Relaxed crystal structures

V3Re4Mn (Im-3m), relaxed in r2SCAN:
{"group": "Im-3m", "cell": {"a": 6.035}, "sites": [["Mn", "2a", 0, 0, 0], ["V", "6b", 0, 0.5, 0.5], ["Re", "8c", 0.25, 0.25, 0.25]]}

V6MnSn (Pm-3), relaxed in r2SCAN:
{"group": "Pm-3", "cell": {"a": 4.83}, "sites": [["Mn", "1a", 0, 0, 0], ["Sn", "1b", 0.5, 0.5, 0.5], ["V", "6f", 0.2362, 0, 0.5]]}

TaV4Mn (F-43m), relaxed in r2SCAN:
{"group": "F-43m", "cell": {"a": 7.02}, "sites": [["Ta", "4a", 0, 0, 0], ["Mn", "4c", 0.25, 0.25, 0.25], ["V", "16e", 0.6255, 0.6255, 0.6255]]}

Hf3V8Mn (P-4m2), relaxed in r2SCAN:
{"group": "P-4m2", "cell": {"a": 5.144, "c": 7.285}, "sites": [["Mn", "1a", 0, 0, 0], ["Hf", "1c", 0.5, 0.5, 0.5], ["Hf", "2g", 0, 0.5, 0.2482], ["V", "4j", 0.2494, 0, 0.3784], ["V", "4k", 0.2488, 0.5, 0.8773]]}

Hf3V8Mn (P-4m2), relaxed in PBEsol:
{"group": "P-4m2", "cell": {"a": 4.997, "c": 7.197}, "sites": [["Mn", "1a", 0, 0, 0], ["Hf", "1c", 0.5, 0.5, 0.5], ["Hf", "2g", 0, 0.5, 0.243], ["V", "4j", 0.2462, 0, 0.3704], ["V", "4k", 0.2458, 0.5, 0.882]]}

Hf3V6MnAl2 (P3m1), relaxed in r2SCAN:
{"group": "P3m1", "cell": {"a": 5.121, "c": 8.675}, "sites": [["Mn", "1b", "1/3", "2/3", 0.063], ["Hf", "1b", "1/3", "2/3", 0.4374], ["Hf", "1c", "2/3", "1/3", 0.5618], ["Hf", "1c", "2/3", "1/3", 0.9394], ["Al", "1a", 0, 0, 0.0017], ["Al", "1a", 0, 0, 0.5014], ["V", "3d", 0.8253, 0.1747, 0.251], ["V", "3d", 0.1736, 0.8264, 0.7545]]}

Ta3V6MnSi2 (P3m1), relaxed in r2SCAN:
{"group": "P3m1", "cell": {"a": 4.897, "c": 8.292}, "sites": [["Mn", "1b", "1/3", "2/3", 0.063], ["Ta", "1b", "1/3", "2/3", 0.4377], ["Ta", "1c", "2/3", "1/3", 0.5632], ["Ta", "1c", "2/3", "1/3", 0.9397], ["Si", "1a", 0, 0, 0.0001], ["Si", "1a", 0, 0, 0.5009], ["V", "3d", 0.8287, 0.1713, 0.2516], ["V", "3d", 0.1708, 0.8292, 0.7529]]}

Hf3V8Cr (P-4m2), relaxed in r2SCAN:
{"group": "P-4m2", "cell": {"a": 5.188, "c": 7.167}, "sites": [["Cr", "1a", 0, 0, 0], ["Hf", "1c", 0.5, 0.5, 0.5], ["Hf", "2g", 0, 0.5, 0.2425], ["V", "4j", 0.2393, 0, 0.3633], ["V", "4k", 0.2638, 0.5, 0.8681]]}

Hf3V7MnAl (P3m1), relaxed in r2SCAN:
{"group": "P3m1", "cell": {"a": 5.182, "c": 8.384}, "sites": [["Mn", "1b", "1/3", "2/3", 0.062], ["Hf", "1b", "1/3", "2/3", 0.4364], ["Hf", "1c", "2/3", "1/3", 0.5555], ["Hf", "1c", "2/3", "1/3", 0.9361], ["V", "1a", 0, 0, -0.0082], ["Al", "1a", 0, 0, 0.5008], ["V", "3d", 0.8293, 0.1707, 0.2399], ["V", "3d", 0.1731, 0.8269, 0.76]]}

Hf3V7CrAl (P3m1), relaxed in r2SCAN:
{"group": "P3m1", "cell": {"a": 5.131, "c": 8.514}, "sites": [["Cr", "1b", "1/3", "2/3", 0.062], ["Hf", "1b", "1/3", "2/3", 0.4397], ["Hf", "1c", "2/3", "1/3", 0.5543], ["Hf", "1c", "2/3", "1/3", 0.9353], ["V", "1a", 0, 0, -0.0056], ["Al", "1a", 0, 0, 0.501], ["V", "3d", 0.828, 0.172, 0.2429], ["V", "3d", 0.1747, 0.8253, 0.7591]]}

Hf3V8Cr (P3m1), relaxed in r2SCAN:
{"group": "P3m1", "cell": {"a": 5.154, "c": 8.392}, "sites": [["Cr", "1b", "1/3", "2/3", 0.062], ["Hf", "1b", "1/3", "2/3", 0.4354], ["Hf", "1c", "2/3", "1/3", 0.5617], ["Hf", "1c", "2/3", "1/3", 0.9435], ["V", "1a", 0, 0, -0.0011], ["V", "1a", 0, 0, 0.4978], ["V", "3d", 0.8297, 0.1703, 0.2492], ["V", "3d", 0.1696, 0.8304, 0.7522]]}
